Relaxed structures from a DFT study of interstitial H in amorphous In-W oxide (In:W = 5:1)

They can include metastable forms and reference structures, such as a clean host or a free molecule. Learned potentials proposed many of the starting structures, and made any amorphous part.

A periodic cell (HIn50O105W10, charge -1), relaxed in HSE06:
166
Lattice="13.1623 0 0 0 13.1623 0 0 0 13.1623" pbc="T T T"
O 6.147 3.608 0.115
O 1.867 7.231 0.17
O 0.896 10.089 0.17
O 0.43 12.999 0.331
In 9.513 7.329 0.453
O 3.377 12.035 0.512
O 11.216 6.052 0.58
O 8.58 11.895 0.692
In 4.464 2.572 0.888
In 7.278 10.146 0.996
O 3.393 4.467 1.122
O 7.993 5.893 1.165
O 6.126 0.763 1.298
O 2.253 1.967 1.333
W 12.269 9.827 1.26
W 5.468 6.803 1.378
O 6.625 8.135 1.504
O 11.06 0.566 1.57
In 1.319 3.946 1.577
In 1.941 11.231 1.861
O 3.995 7.499 1.982
In 4.783 12.547 2.04
O 12.504 3.663 2.123
O 12.947 8.415 2.062
In 1.85 7.649 2.235
O 5.671 10.708 2.168
O 10.776 10.172 2.281
O 7.56 3.291 2.418
O 13.124 11.163 2.419
O 5.673 5.418 2.525
In 11.738 5.692 2.54
In 9.579 12.142 2.477
W 8.259 4.878 2.622
O 0.849 5.907 2.628
O 9.995 7.247 2.601
O 4.718 2.364 2.945
In 11.796 2.002 2.97
O 9.96 4.455 2.987
O 2.337 9.491 3.01
O 8.222 10.377 3.125
O 3.007 12.656 3.06
In 6.742 1.538 3.31
In 2.101 1.397 3.37
O 8.534 0.487 3.493
In 4.075 4.273 3.474
O 0.144 0.793 3.614
O 2.066 3.568 3.598
In 9.649 8.929 3.614
O 5.785 12.879 4.044
O 7.705 5.609 4.128
In 6.398 10.796 4.119
In 12.719 12.02 4.326
O 10.65 12.17 4.253
O 3.218 6.069 4.353
O 12.144 5.317 4.545
In 1.075 5.217 4.695
O 10.821 2.242 4.768
In 2.598 9.88 5.013
O 6.952 2.49 5.143
O 1.471 11.637 5.109
In 9.692 0.578 5.234
O 4.49 10.833 5.246
O 2.662 1.166 5.365
In 10.704 4.23 5.392
O 12.368 9.33 5.411
O 1.01 7.245 5.48
In 4.233 12.935 5.462
O 4.58 4.31 5.585
O 4.066 8.286 5.6
O 9.375 8.803 5.625
In 6.868 4.493 5.751
W 4.172 6.54 5.884
O 6.992 9.738 5.871
O 5.924 6.389 6.166
O 8.924 4.426 6.266
O 12.4 12.838 6.28
O 1.457 4.049 6.37
W 0.01 8.282 6.56
In 1.336 13.1 6.62
In 3.214 2.911 6.714
O 1.625 9.434 6.819
O 4.669 1.365 6.93
O 8.592 0.583 6.966
In 6.778 1.586 6.973
O 11.925 7.059 7.029
W 8.501 9.427 7.074
In 5.344 10.243 7.146
O 5.803 12.345 7.172
O 11.392 4.037 7.433
O 3.298 6.336 7.396
O 9.65 10.79 7.452
O 3.297 12.176 7.521
O 1.47 1.67 7.805
In 0.107 3.23 7.758
O 6.989 3.595 7.769
In 11.912 11.644 7.866
O 12.387 9.677 8.069
In 9.144 3.836 8.212
O 8.627 8.065 8.159
O 7.173 10.239 8.286
In 2.258 10.471 8.508
O 0.772 12.098 8.521
O 3.754 3.868 8.599
O 0.638 7.794 8.584
O 4.121 9.429 8.564
W 4.784 13.145 8.609
In 11.702 5.811 8.744
In 8.791 12.359 8.667
O 10.714 13.003 8.789
O 6.097 1.094 9.002
In 5.737 4.545 9.111
O 0.516 4.869 9.072
In 2.441 5.598 9.169
O 9.608 5.609 9.157
O 6.002 6.544 9.267
O 3.424 0.872 9.424
O 12.699 2.279 9.61
In 1.108 0.635 9.743
O 11.257 7.693 9.738
W 12.663 8.73 9.745
H 7.438 12.728 9.66
O 9.715 2.858 9.916
O 5.076 11.809 9.853
In 7.969 7.001 10.011
In 4.824 8.118 10.119
In 10.981 1.268 10.214
O 1.291 9.866 10.264
In 7.017 10.611 10.448
O 9.006 11.027 10.541
In 3.629 2.613 10.621
O 7.563 4.611 10.571
O 3.096 7.024 10.611
O 11.918 10.203 10.637
O 6.742 8.624 10.726
O 5.521 3.347 10.75
O 2.624 4.423 10.945
O 11.876 5.056 10.977
In 0.343 3.63 11.092
O 12.625 13.125 11.081
O 1.662 1.99 11.238
In 9.828 4.747 11.174
O 0.232 7.782 11.236
O 2.211 12.331 11.233
O 7.366 1.52 11.621
O 3.969 9.457 11.641
O 9.17 6.675 11.671
In 0.342 11.325 11.654
In 2.106 8.634 11.827
In 4.11 11.482 11.788
W 7.162 3.298 11.876
O 10.309 0.419 12.048
In 10.151 10.435 12.072
O 6.247 11.427 12.333
O 4.12 1.444 12.37
In 3.018 5.641 12.541
In 12.737 6.352 12.502
O 8.778 3.647 12.613
O 12.297 2.124 12.7
In 2.209 0.68 12.829
O 0.847 4.742 12.833
O 5.059 6.395 12.85
In 7.308 0.003 12.925
W 11.855 0.463 13.039
O 11.445 8.871 13.102
O 11.641 11.446 13.143
O 8.792 9.227 13.153

A periodic cell (HIn50O105W10, charge -1), relaxed in r2SCAN:
166
Lattice="13.1623 0 0 0 13.1623 0 0 0 13.1623" pbc="T T T"
O 6.079 3.686 0.071
O 1.664 7.256 0.143
O 0.874 10.112 0.069
O 0.436 13.025 0.363
In 9.642 7.458 0.475
O 3.356 12.035 0.524
O 11.164 5.938 0.598
O 8.415 12.013 0.702
In 4.492 2.613 0.995
W 12.326 9.795 1.115
In 7.351 9.997 1.107
O 3.326 4.497 1.177
O 8.184 5.956 1.29
W 5.343 6.76 1.311
O 6.088 0.988 1.427
O 2.15 1.944 1.358
O 6.585 8.01 1.412
In 1.233 3.922 1.607
O 11.209 0.516 1.673
In 1.973 11.283 1.939
O 3.889 7.49 1.952
O 10.773 10.274 1.973
In 4.914 12.499 1.96
O 12.44 3.576 2.216
O 12.975 8.532 2.189
O 5.677 10.601 2.215
In 1.775 7.656 2.264
O 7.534 3.267 2.41
O 5.648 5.366 2.431
O 13.153 11.205 2.399
In 9.547 12.143 2.467
In 11.672 5.733 2.605
O 0.775 5.902 2.624
W 8.208 4.877 2.698
O 10.242 7.48 2.655
O 2.353 9.503 3.015
O 4.486 2.329 3.075
O 8.31 10.289 3.138
In 12.053 1.865 3.182
O 9.902 4.51 3.194
O 3.181 12.648 3.154
In 6.954 1.454 3.35
In 2.322 1.457 3.417
In 4.019 4.301 3.506
O 1.987 3.579 3.646
O 8.801 0.488 3.674
In 10.107 9.202 3.766
O 5.952 12.797 3.947
O 0.39 0.728 4.072
In 6.477 10.707 4.127
O 7.548 5.601 4.178
O 10.599 11.63 4.251
O 3.186 6.064 4.37
In 12.689 11.489 4.437
O 12.127 5.283 4.604
In 1.043 5.212 4.713
O 10.999 2.102 4.94
In 2.665 9.785 5.018
O 6.741 2.433 5.143
O 12.268 9.365 5.147
O 4.521 10.764 5.24
O 1.488 11.588 5.208
In 4.282 12.844 5.239
In 10.088 0.256 5.416
In 10.667 4.13 5.368
O 0.951 7.295 5.368
O 2.887 1.168 5.485
O 4.137 8.243 5.524
O 4.54 4.315 5.642
O 9.456 8.789 5.705
In 6.827 4.423 5.813
W 4.176 6.512 5.922
O 7.017 9.77 5.96
In 1.017 0.17 6.291
O 8.886 4.323 6.265
O 5.916 6.327 6.301
O 12.065 12.697 6.258
O 1.461 4.074 6.414
W 13.067 8.308 6.437
In 3.223 2.916 6.791
O 1.589 9.364 6.754
O 5.754 12.581 6.823
O 8.68 0.468 6.913
In 6.851 1.437 6.921
O 11.831 7.084 6.865
W 8.541 9.474 7.073
In 5.357 10.407 7.209
O 3.212 6.415 7.395
O 4.765 1.592 7.513
O 11.336 4.074 7.454
O 9.692 10.8 7.545
O 1.432 1.657 7.731
In 0.061 3.266 7.755
O 7.023 3.457 7.813
O 12.383 9.698 7.835
O 3.584 12.006 7.786
In 11.809 11.667 8.13
O 8.437 8.158 8.216
In 9.153 3.823 8.256
O 7.224 10.616 8.326
O 0.772 12.18 8.332
O 0.474 7.759 8.43
In 2.214 10.466 8.419
O 4.114 9.378 8.488
O 3.669 3.908 8.643
W 4.848 13.159 8.624
In 11.669 5.871 8.722
In 8.532 12.429 8.668
O 10.515 13.05 8.919
O 6.664 0.445 8.953
O 0.456 4.905 9.045
In 5.707 4.463 9.062
In 2.386 5.586 9.148
O 9.576 5.642 9.16
O 5.897 6.46 9.21
O 3.585 0.827 9.611
O 12.683 2.296 9.59
O 11.1 7.807 9.562
W 12.563 8.779 9.605
In 1.115 0.643 9.684
O 9.754 2.961 10.041
In 7.921 6.908 10.016
In 4.721 8.021 10.039
O 5.16 11.786 9.987
O 1.21 9.884 10.146
O 11.843 10.415 10.194
In 10.946 1.31 10.308
In 6.86 10.458 10.472
O 7.531 4.725 10.572
O 2.955 7.002 10.592
O 6.671 8.478 10.626
O 8.538 11.604 10.649
In 3.633 2.659 10.703
O 5.596 3.194 10.655
O 2.537 4.417 10.964
O 11.911 5.18 10.97
O 12.62 0.033 11.053
In 0.314 3.662 11.091
O 0.092 7.835 11.093
O 1.647 1.98 11.218
O 2.115 12.336 11.205
In 9.894 4.852 11.269
O 3.812 9.404 11.489
In 0.228 11.318 11.516
O 7.602 1.693 11.626
O 9.168 6.757 11.71
In 1.97 8.623 11.744
In 3.968 11.412 11.732
W 7.209 3.424 11.891
O 10.301 0.279 12.153
In 9.707 11.208 12.305
O 4.129 1.509 12.454
O 6.066 10.452 12.5
In 2.875 5.638 12.571
In 12.712 6.469 12.575
In 6.828 0.168 12.739
O 12.206 2.163 12.656
O 8.77 3.848 12.711
H 6.126 11.409 12.724
In 2.224 0.69 12.822
O 4.932 6.374 12.767
O 0.772 4.745 12.87
O 11.692 11.402 12.975
W 11.907 0.484 13.099
O 11.649 8.621 13.081
O 8.913 9.371 13.081

A periodic cell (HIn50O105W10, charge -1), relaxed in HSE06:
166
Lattice="13.1623 0 0 0 13.1623 0 0 0 13.1623" pbc="T T T"
O 6.069 3.733 0.071
O 1.724 7.291 0.15
O 0.851 10.123 0.125
In 9.62 7.367 0.417
O 0.411 13.053 0.354
O 11.198 5.932 0.577
O 3.249 12.061 0.58
O 8.466 11.861 0.766
In 4.44 2.741 1.054
O 3.305 4.561 1.133
In 7.364 9.965 1.118
O 8.16 5.853 1.234
W 12.277 9.787 1.158
O 5.873 0.912 1.276
O 2.198 1.974 1.369
W 5.314 6.759 1.369
O 6.58 7.976 1.472
In 1.281 3.971 1.62
O 11.202 0.579 1.664
O 3.893 7.519 2.024
In 1.896 11.315 1.995
In 4.832 12.438 1.983
O 10.752 10.159 2.108
O 12.51 3.574 2.217
In 1.772 7.692 2.245
O 12.977 8.536 2.198
O 5.659 10.578 2.193
O 7.523 3.214 2.355
O 13.092 11.208 2.45
O 5.586 5.354 2.471
In 9.514 12.135 2.482
W 8.253 4.79 2.64
In 11.7 5.646 2.567
O 10.147 7.289 2.604
O 0.801 5.93 2.659
O 4.559 2.374 3.096
O 9.936 4.401 3.118
O 2.322 9.527 3.05
In 12.065 1.87 3.165
O 8.227 10.232 3.173
O 3.14 12.665 3.208
In 6.852 1.437 3.266
In 2.338 1.491 3.428
O 8.68 0.475 3.631
O 2.061 3.624 3.642
In 4.075 4.3 3.643
In 9.826 8.966 3.634
O 5.894 12.788 3.91
O 0.435 0.871 4.104
O 7.598 5.513 4.111
In 6.406 10.694 4.121
O 10.602 11.814 4.223
O 3.227 6.067 4.449
In 12.616 11.398 4.495
O 12.126 5.268 4.583
In 1.044 5.211 4.729
O 10.964 2.116 4.878
In 2.635 9.833 5.043
O 6.762 2.419 5.104
O 1.432 11.604 5.199
O 12.403 9.38 5.31
O 4.505 10.774 5.253
In 4.271 12.853 5.258
In 10.016 0.324 5.352
In 10.682 4.12 5.364
O 2.905 1.193 5.489
O 0.991 7.234 5.507
O 4.12 8.273 5.585
O 9.451 8.773 5.642
O 4.571 4.302 5.73
In 6.852 4.406 5.787
O 7.016 9.753 5.937
W 4.21 6.555 5.955
In 1.004 0.211 6.236
O 8.902 4.308 6.248
O 5.962 6.354 6.193
O 12.089 12.72 6.237
O 1.459 4.03 6.399
W 13.151 8.286 6.556
In 3.23 2.911 6.822
O 1.643 9.395 6.807
O 5.768 12.566 6.789
O 8.704 0.516 6.916
In 6.849 1.439 6.89
O 11.864 7.106 6.954
W 8.561 9.469 7.027
In 5.382 10.415 7.209
O 11.347 4.039 7.437
O 4.776 1.576 7.495
O 3.32 6.415 7.466
O 9.721 10.783 7.457
O 1.427 1.633 7.753
In 0.075 3.26 7.773
O 7.019 3.471 7.789
O 3.56 12.059 7.77
O 12.41 9.695 7.967
In 11.843 11.668 8.043
In 9.151 3.788 8.224
O 8.487 8.171 8.182
O 7.293 10.602 8.258
O 0.765 12.168 8.358
O 0.578 7.79 8.493
O 4.145 9.396 8.488
In 2.238 10.497 8.464
In 8.571 12.42 8.631
W 4.885 13.131 8.601
O 3.643 3.938 8.664
In 11.649 5.848 8.711
O 6.711 0.433 8.904
O 10.555 12.991 8.905
O 0.43 4.931 9.006
In 5.715 4.463 9.053
O 9.569 5.602 9.132
In 2.318 5.694 9.15
O 5.937 6.456 9.203
O 12.666 2.291 9.601
O 11.191 7.751 9.634
In 1.061 0.614 9.698
O 3.78 0.827 9.714
W 12.606 8.777 9.697
O 5.25 11.681 9.781
O 9.726 2.886 9.987
In 7.928 6.881 9.988
In 4.756 8.051 10.022
O 1.265 9.901 10.202
In 10.946 1.263 10.287
O 11.893 10.308 10.406
In 6.937 10.435 10.402
In 3.542 2.767 10.579
O 7.53 4.658 10.56
O 3.019 7.052 10.608
O 6.697 8.477 10.611
O 8.644 11.509 10.577
O 5.524 3.251 10.677
O 2.429 4.493 10.93
O 11.887 5.13 10.969
O 12.606 0.003 11.067
In 0.282 3.651 11.116
O 0.204 7.801 11.127
O 1.642 1.986 11.178
In 9.869 4.768 11.212
O 2.128 12.369 11.22
O 3.909 9.491 11.544
In 0.261 11.33 11.603
O 7.356 1.626 11.696
O 9.153 6.665 11.669
In 4.067 11.501 11.748
In 2.057 8.684 11.791
W 7.172 3.394 11.901
O 10.305 0.27 12.14
In 5.751 0.499 12.285
In 9.675 11.184 12.339
O 4.025 1.766 12.447
In 2.869 5.673 12.543
In 12.715 6.457 12.539
O 6.372 10.72 12.472
O 12.186 2.156 12.639
O 8.778 3.712 12.647
H 6.802 11.569 12.646
In 2.201 0.714 12.822
O 4.909 6.414 12.827
O 0.763 4.76 12.883
W 11.871 0.494 13.102
O 11.65 8.627 13.113
O 8.926 9.278 13.117
O 11.642 11.406 13.078

A periodic cell (HIn50O105W10, charge -1), relaxed in r2SCAN:
166
Lattice="13.1623 0 0 0 13.1623 0 0 0 13.1623" pbc="T T T"
O 0.99 10.065 0.128
O 1.838 7.2 0.157
O 6.141 3.745 0.288
O 0.422 12.973 0.257
In 9.446 7.194 0.412
O 8.851 9.155 0.356
O 3.427 12.107 0.502
O 11.205 5.996 0.589
O 8.626 11.862 0.74
In 4.485 2.562 0.84
O 3.388 4.431 1.039
In 7.191 10.171 1.018
O 7.816 5.898 1.156
W 12.262 9.781 1.243
O 6.322 0.743 1.252
O 2.237 1.896 1.305
W 5.498 6.78 1.431
In 1.341 3.901 1.533
O 11.114 0.505 1.592
O 6.589 8.166 1.679
In 2.024 11.179 1.83
O 3.977 7.474 1.96
O 13.004 8.364 2.019
In 4.863 12.651 2.028
O 12.551 3.521 2.17
O 5.589 10.731 2.229
In 1.875 7.61 2.262
O 10.799 10.015 2.309
O 0.014 11.113 2.377
O 7.577 3.416 2.539
In 11.782 5.546 2.508
In 9.556 12.143 2.533
O 5.609 5.427 2.646
O 0.853 5.844 2.592
O 9.778 6.975 2.603
W 8.32 5.002 2.671
O 4.716 2.257 2.893
O 9.999 4.393 3.048
In 11.93 1.835 3.054
O 2.352 9.488 3.055
O 3.088 12.597 3.129
O 8.168 10.409 3.191
In 2.117 1.338 3.332
In 6.877 1.533 3.283
In 9.419 8.781 3.384
In 4.087 4.181 3.488
O 2.073 3.502 3.569
O 8.691 0.528 3.658
O 0.219 0.602 3.854
O 5.829 12.929 4.089
O 7.735 5.729 4.166
In 6.354 10.825 4.174
O 10.71 12.004 4.216
O 3.17 6.016 4.3
In 12.722 11.609 4.399
O 12.155 5.356 4.549
In 1.083 5.188 4.66
O 11.032 2.206 4.868
In 2.719 9.901 5.049
O 6.787 2.542 5.092
O 1.509 11.643 5.239
In 10.682 4.214 5.306
In 10.044 0.46 5.373
O 2.636 1.225 5.369
O 1.041 7.275 5.424
O 4.08 8.265 5.42
O 12.567 9.529 5.37
O 4.604 10.887 5.419
In 4.162 12.97 5.415
O 9.396 8.639 5.47
O 4.532 4.314 5.604
In 6.837 4.526 5.73
W 4.142 6.539 5.824
O 7.059 9.836 6.029
O 5.903 6.402 6.13
O 8.891 4.335 6.189
O 12.111 12.829 6.304
In 1.035 0.161 6.397
O 1.428 4.062 6.359
W 0.104 8.34 6.527
In 3.197 2.941 6.744
O 4.67 1.337 6.936
In 6.792 1.616 6.906
O 11.931 7.186 6.943
O 1.766 9.4 6.858
W 8.652 9.376 6.921
O 8.766 0.845 6.992
O 9.786 10.765 7.195
O 3.259 6.394 7.349
O 11.326 4.078 7.386
In 5.549 10.553 7.438
O 6.314 12.565 7.409
O 3.679 12.123 7.6
In 0.033 3.264 7.733
O 6.947 3.637 7.748
O 1.412 1.701 7.76
O 12.509 9.688 8.043
In 11.855 11.622 7.987
In 9.134 3.768 8.149
O 8.651 8.081 8.104
In 8.457 12.374 8.293
O 0.816 12.172 8.358
O 0.7 7.727 8.524
O 7.524 10.449 8.505
In 2.349 10.567 8.498
O 3.714 3.908 8.615
O 4.247 9.524 8.632
W 4.798 0.178 8.71
In 11.651 5.87 8.653
O 0.42 4.914 8.993
O 10.43 12.706 8.959
O 6.144 1.312 9.093
In 5.702 4.593 9.116
O 9.574 5.589 9.081
In 2.294 5.796 9.13
O 6.001 6.607 9.189
O 3.385 1.038 9.405
O 12.585 2.23 9.559
In 1.051 0.655 9.702
O 11.266 7.732 9.668
W 12.725 8.721 9.724
O 9.674 2.826 9.905
In 7.982 6.94 9.94
O 5.08 12.043 9.943
H 7.156 0.194 10.193
In 10.841 1.147 10.174
In 4.911 8.183 10.164
O 1.353 9.873 10.22
O 7.88 12.719 10.36
O 7.539 4.655 10.536
In 3.533 2.786 10.62
O 3.152 7.08 10.614
O 11.967 10.202 10.572
In 7.68 10.463 10.725
O 6.865 8.589 10.754
O 2.402 4.541 10.876
O 5.327 3.735 10.971
O 11.856 5.113 10.96
O 12.548 13.081 11.022
In 0.244 3.647 11.074
In 9.83 4.702 11.113
O 1.593 2.018 11.209
O 0.301 7.745 11.168
O 2.233 12.336 11.168
O 9.212 6.663 11.607
In 0.371 11.32 11.648
O 7.147 1.707 11.711
O 4.038 9.46 11.72
In 4.235 11.484 11.808
In 2.147 8.669 11.857
W 7.072 3.473 11.971
O 10.21 0.371 12.098
In 10.089 10.334 12.095
O 4.108 1.501 12.285
O 6.365 11.339 12.407
In 3.061 5.665 12.489
In 12.752 6.402 12.537
O 8.738 3.756 12.644
O 12.23 2.097 12.667
In 2.222 0.67 12.756
In 7.536 13.152 12.758
O 0.753 4.702 12.859
O 5.106 6.426 12.868
W 11.824 0.426 13.024
O 11.509 8.788 13.043
O 11.649 11.363 13.139

A periodic cell (HIn50O105W10, charge -1), relaxed in HSE06:
166
Lattice="13.1623 0 0 0 13.1623 0 0 0 13.1623" pbc="T T T"
O 1.841 7.215 0.149
O 0.957 10.08 0.138
O 6.16 3.699 0.242
O 0.422 12.98 0.243
O 8.831 9.151 0.345
In 9.431 7.198 0.421
O 3.417 12.071 0.511
O 11.234 6.076 0.618
O 8.593 11.871 0.735
In 4.47 2.592 0.865
O 3.378 4.439 1.032
In 7.191 10.153 1.027
O 7.828 5.883 1.161
W 12.254 9.807 1.243
O 6.25 0.74 1.277
O 2.245 1.909 1.326
W 5.453 6.775 1.437
O 11.094 0.538 1.551
In 1.354 3.916 1.552
O 6.547 8.15 1.65
In 1.996 11.19 1.847
O 3.946 7.465 1.975
O 12.984 8.396 2.012
In 4.832 12.619 2.041
O 12.562 3.542 2.155
In 1.844 7.641 2.236
O 5.617 10.736 2.243
O 10.794 10.046 2.318
O -0.001 11.129 2.392
O 7.606 3.422 2.543
In 11.803 5.545 2.508
In 9.556 12.134 2.506
O 5.583 5.424 2.636
O 0.869 5.867 2.613
O 9.74 7.001 2.605
W 8.329 5.008 2.674
O 4.739 2.314 2.904
In 11.913 1.855 3.004
O 10.009 4.43 3.045
O 2.347 9.494 3.054
O 3.063 12.62 3.104
O 8.175 10.41 3.2
In 6.83 1.559 3.283
In 2.099 1.349 3.35
In 9.44 8.799 3.401
In 4.088 4.193 3.539
O 8.618 0.512 3.58
O 2.082 3.519 3.581
O 0.2 0.629 3.751
O 5.803 12.933 4.092
O 7.717 5.713 4.162
In 6.367 10.846 4.18
O 10.71 12.102 4.194
O 3.18 6.011 4.362
In 12.734 11.712 4.395
O 12.171 5.334 4.54
In 1.093 5.209 4.685
O 10.971 2.214 4.796
In 2.714 9.898 5.048
O 6.823 2.542 5.108
O 1.537 11.654 5.212
In 9.915 0.522 5.271
In 10.707 4.21 5.312
O 2.636 1.206 5.377
O 12.568 9.55 5.401
O 4.6 10.884 5.413
In 4.171 12.965 5.432
O 1.016 7.29 5.455
O 4.078 8.256 5.466
O 9.38 8.644 5.475
O 4.547 4.307 5.635
In 6.862 4.525 5.738
W 4.156 6.538 5.863
O 7.059 9.831 6.018
O 8.92 4.337 6.193
O 5.91 6.389 6.152
O 12.225 12.819 6.278
O 1.442 4.053 6.367
In 1.129 0.096 6.487
W 0.088 8.364 6.544
In 3.201 2.934 6.758
O 8.696 0.771 6.922
O 4.664 1.34 6.935
In 6.769 1.625 6.921
O 1.758 9.423 6.856
W 8.64 9.368 6.926
O 11.919 7.211 6.952
O 9.779 10.742 7.194
O 11.368 4.087 7.38
O 3.277 6.395 7.38
In 5.548 10.519 7.413
O 6.244 12.524 7.394
O 3.638 12.134 7.608
O 6.971 3.64 7.749
O 1.426 1.701 7.784
In 0.067 3.275 7.765
In 11.87 11.643 7.936
O 8.626 8.072 8.093
O 12.483 9.715 8.061
In 9.151 3.805 8.15
In 8.476 12.349 8.265
O 0.84 12.162 8.4
O 0.671 7.784 8.524
O 7.531 10.44 8.475
In 2.349 10.538 8.508
O 3.731 3.916 8.624
In 11.675 5.884 8.635
O 4.256 9.525 8.63
W 4.801 0.139 8.704
O 10.456 12.755 8.877
O 0.443 4.939 9.005
O 6.164 1.256 9.06
In 5.726 4.573 9.117
O 9.602 5.603 9.088
In 2.358 5.712 9.15
O 6.007 6.578 9.239
O 3.422 1.043 9.405
O 12.614 2.239 9.576
In 1.073 0.651 9.724
O 11.277 7.73 9.672
W 12.711 8.738 9.73
O 9.706 2.828 9.861
In 7.983 6.945 9.957
O 5.05 12.043 9.96
In 10.868 1.149 10.14
H 7.174 0.149 10.162
In 4.902 8.171 10.158
O 1.348 9.872 10.228
O 7.889 12.663 10.295
O 7.561 4.622 10.536
In 3.559 2.751 10.648
O 3.148 7.059 10.604
O 11.971 10.205 10.589
O 6.854 8.606 10.713
In 7.687 10.464 10.716
O 5.396 3.62 10.912
O 2.447 4.501 10.909
O 11.86 5.068 10.98
O 12.575 13.078 11.006
In 0.249 3.608 11.116
In 9.83 4.696 11.096
O 1.615 2.002 11.223
O 0.273 7.757 11.182
O 2.244 12.333 11.196
O 9.202 6.644 11.62
O 7.208 1.65 11.714
O 4.01 9.441 11.696
In 0.376 11.327 11.65
In 2.127 8.652 11.836
In 4.206 11.453 11.816
W 7.103 3.416 11.948
O 10.265 0.38 12.046
In 10.076 10.363 12.111
O 4.104 1.511 12.334
O 6.336 11.324 12.411
In 3.033 5.668 12.503
In 12.739 6.37 12.501
O 8.757 3.72 12.613
O 12.256 2.093 12.657
In 2.23 0.667 12.786
In 7.418 13.131 12.824
O 0.767 4.71 12.864
O 5.073 6.409 12.886
W 11.831 0.432 13.004
O 11.482 8.852 13.058
O 11.63 11.4 13.148
